Relaxed crystal structures

Th7Co3 (P63mc), relaxed in PBE:
{"group": "P6_3mc", "cell": {"a": 9.755, "c": 6.182}, "sites": [["Th", "2b", "1/3", "2/3", 0], ["Th", "6c", 0.1262, 0.8738, 0.1933], ["Th", "6c", 0.4558, 0.5442, 0.5006], ["Co", "6c", 0.1853, 0.8147, 0.7494]]}

Yb7Au3 (P63mc), relaxed in PBE:
{"group": "P6_3mc", "cell": {"a": 10.235, "c": 6.454}, "sites": [["Yb", "2b", "1/3", "2/3", 0], ["Yb", "6c", 0.126, 0.874, 0.1983], ["Yb", "6c", 0.4605, 0.5395, 0.4823], ["Au", "6c", 0.1899, 0.8101, 0.7623]]}

Re7B3 (P63mc), relaxed in PBE:
{"group": "P6_3mc", "cell": {"a": 7.539, "c": 4.916}, "sites": [["Re", "2b", "1/3", "2/3", 0], ["Re", "6c", 0.1227, 0.8773, 0.1649], ["Re", "6c", 0.4542, 0.5458, 0.4634], ["B", "6c", 0.1898, 0.8102, 0.7541]]}

Y7As3 (P63mc), relaxed in PBE:
{"group": "P6_3mc", "cell": {"a": 9.78, "c": 6.448}, "sites": [["Y", "2b", "1/3", "2/3", 0], ["Y", "6c", 0.1216, 0.8784, 0.1468], ["Y", "6c", 0.4625, 0.5375, 0.4327], ["As", "6c", 0.1933, 0.8067, 0.7336]]}

Y4Sc3As3 (P63mc), relaxed in PBE:
{"group": "P6_3mc", "cell": {"a": 9.72, "c": 5.909}, "sites": [["Y", "2b", "1/3", "2/3", 0], ["Y", "6c", 0.1283, 0.8717, 0.184], ["Sc", "6c", 0.4681, 0.5319, 0.4305], ["As", "6c", 0.1943, 0.8057, 0.7004]]}

Sc4Zr3As3 (P63mc), relaxed in PBE:
{"group": "P6_3mc", "cell": {"a": 9.278, "c": 5.548}, "sites": [["Sc", "2b", "1/3", "2/3", 0], ["Sc", "6c", 0.1242, 0.8758, 0.1827], ["Zr", "6c", 0.4709, 0.5291, 0.4146], ["As", "6c", 0.1903, 0.8097, 0.7077]]}

Zr7As3 (P63mc), no spin, relaxed in PBE:
{"group": "P6_3mc", "cell": {"a": 9.318, "c": 5.491}, "sites": [["Zr", "2b", "1/3", "2/3", 0], ["Zr", "6c", 0.1255, 0.8745, 0.1926], ["Zr", "6c", 0.4646, 0.5354, 0.4159], ["As", "6c", 0.1908, 0.8092, 0.7148]]}

Sc6ZrAs3 (P63mc), relaxed in PBE:
{"group": "P6_3mc", "cell": {"a": 9.148, "c": 5.821}, "sites": [["Zr", "2b", "1/3", "2/3", 0], ["Sc", "6c", 0.1246, 0.8754, 0.1521], ["Sc", "6c", 0.4634, 0.5366, 0.4066], ["As", "6c", 0.1924, 0.8076, 0.7106]]}
